Relaxed structures from a DFT study of the Σ13 (320)[001] symmetric tilt grain boundary in fcc Al

They can include metastable forms and reference structures, such as a clean host or a free molecule. Learned potentials proposed many of the starting structures, and made any amorphous part.

One form of the boundary (Al50), relaxed in r2SCAN:
{"group": "Cmcm", "cell": {"a": 3.995, "b": 14.403, "c": 28.591}, "sites": [["Al", "4b", 0, 0.5, 0], ["Al", "4c", 0, 0.0086, 0.25], ["Al", "4c", 0, 0.1996, 0.75], ["Al", "8f", 0, 0.037, 0.1543], ["Al", "8f", 0, 0.0771, 0.0578], ["Al", "8f", 0, 0.1154, 0.5398], ["Al", "8f", 0, 0.1535, 0.6392], ["Al", "8f", 0, 0.2349, 0.1782], ["Al", "8f", 0, 0.2701, 0.0788], ["Al", "8f", 0, 0.3071, 0.5189], ["Al", "8f", 0, 0.3442, 0.6147], ["Al", "8f", 0, 0.3823, 0.7056], ["Al", "8f", 0, 0.4185, 0.1993], ["Al", "8f", 0, 0.4608, 0.098]]}

One form of the boundary (Al98), relaxed in r2SCAN:
98
Lattice="7.9893 0 0 -1.9973 7.2015 0 0 0 27.9673" pbc="T T T"
Al 2.008 5.812 0.164
Al 5.982 5.805 0.172
Al 0.01 1.396 0.665
Al 3.984 1.39 0.674
Al 0.011 4.147 1.296
Al 3.985 4.155 1.261
Al -0.003 6.917 1.795
Al 3.998 6.925 1.816
Al 5.989 2.511 2.267
Al 1.998 2.505 2.388
Al 5.993 5.24 2.959
Al 1.998 5.266 2.952
Al 0.034 0.83 3.416
Al 3.96 0.829 3.419
Al 0.012 3.622 4.111
Al 3.981 3.61 4.094
Al -0.021 6.347 4.609
Al 4.02 6.313 4.598
Al 5.995 1.927 4.868
Al 1.99 2.007 5.225
Al 1.998 4.743 5.817
Al 5.989 4.505 5.962
Al -0.002 0.321 6.103
Al 3.996 0.357 6.101
Al 5.993 1.813 7.411
Al 0.426 3.03 7.411
Al 3.56 3.026 7.411
Al 4.003 5.942 7.411
Al -0.01 5.957 7.411
Al -0.002 0.321 8.718
Al 3.996 0.357 8.72
Al 5.989 4.505 8.859
Al 1.998 4.743 9.004
Al 1.99 2.007 9.596
Al 5.995 1.927 9.953
Al -0.021 6.347 10.212
Al 4.02 6.313 10.223
Al 0.012 3.622 10.71
Al 3.981 3.61 10.727
Al 0.034 0.83 11.405
Al 3.96 0.829 11.402
Al 5.993 5.24 11.862
Al 1.998 5.266 11.869
Al 1.998 2.505 12.433
Al 5.989 2.511 12.554
Al -0.003 6.917 13.026
Al 3.998 6.925 13.005
Al 0.011 4.147 13.525
Al 3.985 4.155 13.56
Al 3.984 1.39 14.147
Al 0.01 1.396 14.156
Al 5.982 5.805 14.649
Al 2.008 5.812 14.657
Al 2.007 3.046 15.244
Al 5.981 3.055 15.28
Al 1.993 0.276 15.799
Al 5.995 0.285 15.778
Al 0.003 4.691 16.25
Al 3.994 4.696 16.372
Al 3.994 1.935 16.936
Al -0.001 1.961 16.943
Al 2.032 6.373 17.403
Al 5.958 6.371 17.4
Al 2.011 3.591 18.078
Al 5.98 3.579 18.095
Al 1.972 0.888 18.582
Al 6.012 0.855 18.593
Al -0.003 5.274 18.852
Al 4.002 5.194 19.209
Al 3.994 2.458 19.8
Al 0.003 2.696 19.945
Al 1.996 6.844 20.085
Al 5.994 6.88 20.087
Al 6.002 1.245 21.394
Al 1.989 1.259 21.394
Al 2.432 4.176 21.394
Al 5.566 4.171 21.394
Al -0.001 5.388 21.394
Al 1.996 6.844 22.704
Al 5.994 6.88 22.702
Al 0.003 2.696 22.843
Al 3.994 2.458 22.988
Al 4.002 5.194 23.58
Al -0.003 5.274 23.936
Al 1.972 0.888 24.207
Al 6.012 0.855 24.195
Al 2.011 3.591 24.711
Al 5.98 3.579 24.694
Al 2.032 6.373 25.386
Al 5.958 6.371 25.388
Al -0.001 1.961 25.845
Al 3.994 1.935 25.853
Al 3.994 4.696 26.416
Al 0.003 4.691 26.538
Al 1.993 0.276 26.989
Al 5.995 0.285 27.01
Al 2.007 3.046 27.544
Al 5.981 3.055 27.508

The cleaved cell (Al50), relaxed in r2SCAN with forces of up to 0.10 eV/Å left:
50
Lattice="3.9947 0 0 1.9973 7.2015 0 0 0 41.5907" pbc="T T F"
Al 0.999 3.586 7.073
Al 0.999 0.892 7.603
Al 2.997 5.303 7.933
Al 2.997 2.509 8.653
Al 4.994 6.943 9.137
Al 4.994 4.188 9.737
Al 0.999 1.371 10.333
Al 2.997 5.804 10.823
Al 2.997 3.04 11.405
Al 2.997 0.265 11.977
Al 4.994 4.71 12.526
Al 0.999 1.936 13.093
Al 2.997 6.366 13.641
Al 2.997 3.614 14.206
Al 2.997 0.837 14.749
Al 4.994 5.286 15.342
Al 0.999 2.511 15.866
Al 2.997 6.946 16.454
Al 2.997 4.198 17.01
Al 2.997 1.393 17.473
Al 4.994 5.854 18.181
Al 0.999 3.098 18.616
Al 0.999 0.256 19.321
Al 2.997 4.814 19.924
Al 2.997 1.947 20.085
Al 4.994 6.507 21.34
Al 0.999 3.508 21.354
Al 2.997 1.924 22.621
Al 2.997 4.804 22.811
Al 0.999 0.241 23.42
Al 0.999 3.099 24.095
Al 4.994 5.833 24.542
Al 2.997 1.378 25.23
Al 2.997 4.179 25.694
Al 2.997 6.922 26.253
Al 0.999 2.49 26.852
Al 4.994 5.26 27.374
Al 2.997 0.794 27.968
Al 2.997 3.578 28.49
Al 2.997 6.344 29.067
Al 0.999 1.894 29.619
Al 4.994 4.675 30.184
Al 2.997 0.228 30.774
Al 2.997 3.001 31.252
Al 2.997 5.815 31.857
Al 0.999 1.358 32.449
Al 4.994 4.136 32.93
Al 4.994 6.929 33.655
Al 2.997 2.508 33.981
Al 2.997 5.203 34.517
